Relaxed structures from a DFT study of the gas-phase reaction Hf(CH3O)(MeCp)2(CH3) + Si(NH2)4 → Hf(NHSi(NH2)3)(MeCp)2(CH3) + CH3OH; second reactant: a molecular model of an amino group, surface modeled: silicon nitride

They can include metastable forms and fragments. Learned potentials proposed many of the starting structures.

A free molecule (13 C, 24 H, 1 Hf, 4 N and 1 Si atoms, singlet), relaxed in ωB97X-D3(BJ):
43
pbc="F F F"
Hf 0.778 -0.442 -0.364
C 2.579 0.858 -0.843
H 3.121 1.14 0.076
H 2.285 1.795 -1.347
H 3.306 0.362 -1.511
C -0.364 -1.563 2.879
H -0.21 -0.624 3.433
H -0.338 -2.382 3.615
H -1.37 -1.535 2.435
C 0.698 -1.769 1.835
C 1.968 -1.142 1.777
H 2.321 -0.36 2.45
C 2.698 -1.696 0.693
H 3.706 -1.415 0.392
C 1.873 -2.649 0.058
H 2.137 -3.247 -0.814
C 0.631 -2.682 0.753
H -0.217 -3.329 0.529
C -2.576 -1.183 -0.953
H -3.42 -1.296 -1.653
H -2.514 -2.106 -0.356
H -2.802 -0.348 -0.273
C -1.293 -0.927 -1.694
C -0.816 0.337 -2.143
H -1.292 1.301 -1.986
C 0.422 0.144 -2.798
H 1.04 0.925 -3.235
C 0.727 -1.238 -2.759
H 1.622 -1.71 -3.166
C -0.34 -1.897 -2.096
H -0.414 -2.968 -1.911
N -0.254 0.906 0.828
H -0.187 0.694 1.815
Si -1.077 2.402 0.669
N -1.076 3.077 2.265
H -1.605 3.922 2.422
H -0.208 3.107 2.78
N -0.324 3.241 -0.637
H 0.676 3.156 -0.743
H -0.642 4.166 -0.881
N -2.748 2.466 0.252
H -3.447 2.156 0.908
H -3.054 2.353 -0.701

The products' complex (14 C, 28 H, 1 Hf, 4 N, 1 O and 1 Si atoms, singlet), relaxed in ωB97X-D3(BJ):
49
pbc="F F F"
Hf 0.476 -0.843 -0.628
C 2.316 0.429 -1.023
H 2.061 1.398 -1.487
H 3.021 -0.065 -1.715
H 2.872 0.638 -0.094
C -0.439 -1.762 2.768
H -0.345 -2.525 3.558
H -0.164 -0.795 3.218
H -1.497 -1.726 2.466
C 0.462 -2.101 1.615
C 1.779 -1.621 1.418
H 2.269 -0.863 2.029
C 2.332 -2.277 0.286
H 3.331 -2.118 -0.117
C 1.352 -3.147 -0.235
H 1.465 -3.793 -1.105
C 0.182 -3.018 0.567
H -0.751 -3.568 0.44
C -2.912 -1.317 -1.371
H -2.951 -2.24 -0.772
H -3.113 -0.464 -0.707
H -3.723 -1.371 -2.117
C -1.577 -1.164 -2.045
C -0.975 0.051 -2.476
H -1.374 1.054 -2.342
C 0.27 -0.251 -3.074
H 0.97 0.471 -3.49
C 0.458 -1.653 -3.011
H 1.327 -2.201 -3.376
C -0.689 -2.213 -2.391
H -0.863 -3.271 -2.197
C 2.16 2.826 1.979
H 2.842 2.668 1.124
H 1.419 3.597 1.698
H 2.751 3.206 2.826
O 1.539 1.621 2.393
N -0.42 2.897 -0.779
H 0.579 2.768 -0.808
H -0.677 3.84 -1.027
Si -1.347 2.046 0.401
N -2.954 2.195 -0.195
H -3.743 1.955 0.383
H -3.171 2.153 -1.176
N -0.567 0.519 0.572
H 1.023 1.267 1.644
H -0.789 0.17 1.496
N -1.496 2.621 2.02
H -0.72 2.499 2.655
H -1.998 3.476 2.204
